Crystal record: AgZnScSe3 (Cm)

AgZnScSe3 was built from AgZnGaSe3 (Cm; itself a constructed crystal) by replacing Ga by Sc.

Structure relaxed by HSE06 in our DFT code. Relaxed separately: r2SCAN (our DFT code), the machine-learned potential MACE-MPA-0 and OFR2 (VASP).

Computing times, on virtual CPUs of a shared AMD EPYC server
Method | k-points | One run
HSE06 (our DFT code) | 4×3×4 | 2 min on 1 CPU
r2SCAN (our DFT code) | 10×8×10 | 4.3 min on 2 CPUs
OFR2 (VASP) | 10×8×10 | not given
r2SCAN+D3(BJ) (our DFT code) | 10×8×10 | 2 min on 2 CPUs
MACE-MPA-0 | n/a | under 1 s on 1 CPU
One run is the wall time to compute the 6-atom cell from scratch, at fixed geometry with those k-points, plus any analysis of its bands, orbitals and charges, which differs between methods. Semilocal runs correct the energies, forces and stresses of HSE06 (our DFT code) for a coarse k-mesh, and a single run's time leaves them out.

OFR2 is an orbital-free form of r2SCAN, made for metals, which takes the density's Laplacian in place of the kinetic energy density. OFR2 typically makes a semiconductor's gap 1.0 eV too narrow. The HSE06 k-mesh is coarse, which can put its gap about 0.05 eV off.

Property | Method and value
Band gap (eV) | HSE06 gives 2.26, r2SCAN gives 1.73, OFR2 gives 1.46
Formation energy (eV/atom) | HSE06 gives −1.041, r2SCAN gives −1.017, MACE-MPA-0 gives −0.866
Volume per atom (Å³) | HSE06 gives 26.33, r2SCAN gives 25.97, MACE-MPA-0 gives 26.73, OFR2 gives 25.31
Bulk modulus (GPa) | MACE-MPA-0 gives 44
Harmonic-mean electron mass (m_e) | r2SCAN gives 0.330
Shear modulus (GPa) | MACE-MPA-0 gives 10
Debye temperature from elasticity (K) | MACE-MPA-0 gives 168

In HSE06 the gap is nearly direct.

At 0 K, HSE06 finds no imaginary vibration at the zone centre.

{"space_group": "Cm (No. 8)", "abc_angstrom": [13.886, 4.197, 6.013], "angles": [90, 115.65, 90], "sites": [["Zn", "2a", 0.3362, 0, 0.3405], ["Sc", "2a", 0.6659, 0, 0.6641], ["Se", "2a", 0.175, 0, 0.9274], ["Se", "2a", 0.4959, 0, 0.2707], ["Se", "2a", 0.8262, 0, 0.555], ["Ag", "2a", 0.9942, 0, 0.9969]]}

Sc has 4 Se at 2.52 to 2.60 Å; Zn has 4 Se at 2.43 to 2.52 Å; Ag has 4 Se at 2.66 to 2.72 Å.